Relaxed structures from a DFT study of Co substituting for Si at the Σ5 (310)[001] symmetric tilt grain boundary in fluorite CoSi2

They can include metastable forms and reference structures, such as a clean host or a free molecule. Learned potentials proposed many of the starting structures, and made any amorphous part.

A bicrystal and its third vector (Co59Si115), relaxed in r2SCAN:
174
Lattice="10.6311 0 -0.0038 0 8.4046 0.0059 -0.0088 0.0173 24.7858" pbc="T T T"
Co 2.726 0.782 0.03
Si 3.658 7.072 0.006
Co 8.01 0.848 0.067
Si 0.057 6.971 0.957
Si 1.293 2.672 1.147
Si 9.296 2.708 1.141
Si 6.718 2.506 1.174
Si 3.934 2.69 1.152
Co 5.469 6.5 1.215
Co 7.828 4.409 1.832
Si 4.039 0.048 1.969
Si 6.632 0.035 1.979
Si 9.232 0.24 1.965
Si 1.42 0.26 1.955
Co 2.628 4.329 1.965
Co 5.312 1.78 2.721
Co 10.605 1.855 2.804
Si 1.361 6.001 2.811
Si 9.254 6.007 2.774
Si 3.971 5.975 2.877
Si 6.68 6.014 3.004
Si 9.235 3.535 3.606
Co 2.653 7.724 3.635
Si 1.34 3.51 3.66
Si 3.984 3.479 3.665
Si 6.61 3.489 3.652
Co 8 7.733 3.67
Co 10.6 5.197 4.431
Si 1.311 0.988 4.495
Si 3.998 0.985 4.494
Si 6.62 0.979 4.503
Si 9.312 1.005 4.518
Co 5.301 5.159 4.556
Co 2.665 2.649 5.342
Co 7.948 2.667 5.31
Si 1.317 6.87 5.322
Si 3.976 6.869 5.345
Si 9.308 6.881 5.337
Si 6.632 6.887 5.369
Si 1.328 4.366 6.118
Si 9.275 4.365 6.13
Co -0.002 0.139 6.198
Co 5.299 0.153 6.202
Si 3.974 4.33 6.206
Si 6.65 4.343 6.203
Si 1.332 1.813 7.014
Si 9.274 1.83 7.014
Co 2.641 6.036 7.024
Co 7.978 6.058 7.013
Si 3.969 1.816 7.053
Si 6.651 1.83 7.055
Co 10.623 3.532 7.774
Co 5.333 3.529 7.906
Si 1.325 7.72 7.863
Si 3.978 7.709 7.906
Si 6.622 7.707 7.893
Si 9.288 7.74 7.88
Si 9.339 5.233 8.638
Si 1.297 5.214 8.668
Si 3.923 5.167 8.695
Si 6.705 5.18 8.684
Co 2.609 0.963 8.776
Co 7.967 0.986 8.778
Si 1.262 2.701 9.439
Si 3.964 2.718 9.441
Si 9.311 2.689 9.478
Co 5.293 6.771 9.607
Co -0.004 6.953 9.606
Si 6.668 2.761 9.665
Co 8.142 4.405 10.35
Si 6.575 0.094 10.358
Co 2.539 4.311 10.429
Si 3.975 0.053 10.484
Si 1.251 0.235 10.577
Si 9.282 0.32 10.564
Co 5.203 1.825 11.097
Si 1.493 6.237 11.085
Si 9.098 6.311 11.101
Co 2.69 1.88 11.154
Si 6.646 5.884 11.181
Si 3.953 5.968 11.184
Co 0.013 2.145 11.306
Co 10.605 4.812 11.8
Co 6.58 3.623 12.232
Si 8.86 3.313 12.322
Si 4.124 3.591 12.257
Si 6.973 1.372 12.383
Co 2.705 7.576 12.422
Co 7.86 7.675 12.418
Si 1.571 3.349 12.512
Si 10.582 1.434 13.364
Si 1.304 5.763 13.509
Si 9.321 5.77 13.514
Co 5.143 1.816 13.589
Si 6.669 5.735 13.555
Si 3.912 5.894 13.579
Co 2.738 4.059 14.266
Co 8.008 4.097 14.337
Si 1.431 8.212 14.31
Si 9.16 8.191 14.33
Si 3.971 8.391 14.301
Si 6.533 8.369 14.346
Co 5.302 6.625 15.132
Si 1.346 2.437 15.173
Si 9.249 2.436 15.211
Si 6.595 2.472 15.196
Co 0.007 6.608 15.159
Si 3.945 2.435 15.356
Co 2.617 0.722 16.035
Co 7.929 0.73 16
Si 1.354 4.924 16.012
Si 6.646 4.948 16.047
Si 9.282 4.938 16.03
Si 3.99 4.948 16.059
Co 0.005 3.247 16.828
Co 5.312 3.286 16.926
Si 1.307 7.443 16.87
Si 3.989 7.468 16.857
Si 6.608 7.456 16.872
Si 9.291 7.462 16.855
Si 1.314 1.569 17.713
Si 3.974 1.568 17.734
Si 6.627 1.581 17.712
Si 9.277 1.575 17.692
Co 2.657 5.788 17.708
Co 7.958 5.798 17.715
Si 1.327 4.089 18.529
Si 9.278 4.079 18.505
Co 10.615 8.301 18.534
Si 3.971 4.108 18.588
Si 6.635 4.122 18.582
Co 5.303 8.294 18.575
Co 2.641 2.401 19.395
Co 7.955 2.417 19.397
Si 1.32 6.616 19.395
Si 3.97 6.617 19.436
Si 6.644 6.626 19.431
Si 9.291 6.621 19.394
Si 1.333 0.704 20.217
Si 9.284 0.737 20.189
Co 10.596 4.905 20.186
Si 3.99 0.749 20.266
Si 6.62 0.75 20.251
Co 5.295 4.932 20.299
Si 1.261 3.192 21.031
Si 9.31 3.207 21.057
Si 3.906 3.279 21.077
Si 6.673 3.279 21.082
Co 2.648 7.475 21.142
Co 8.012 7.505 21.128
Si 1.299 5.777 21.818
Co 10.609 1.401 21.931
Si 6.716 5.746 21.863
Si 9.312 5.761 21.883
Co 5.295 1.659 22.003
Si 3.938 5.695 22.022
Co 2.437 4.072 22.744
Si 4.009 8.347 22.749
Si 6.635 8.35 22.719
Co 8.057 4.092 22.821
Si 1.335 8.157 22.948
Si 9.329 8.143 22.956
Si 1.386 2.205 23.487
Si 9.228 2.22 23.479
Co 5.43 6.595 23.508
Si 6.71 2.386 23.551
Si 3.917 2.569 23.559
Co 0.058 6.325 23.67
Co 10.585 3.768 24.334
Si 6.357 4.672 24.591
Co 4.017 4.827 24.608
Si 8.85 5.339 24.712
Si 1.775 5.18 24.76
Si 7.226 7.184 24.761
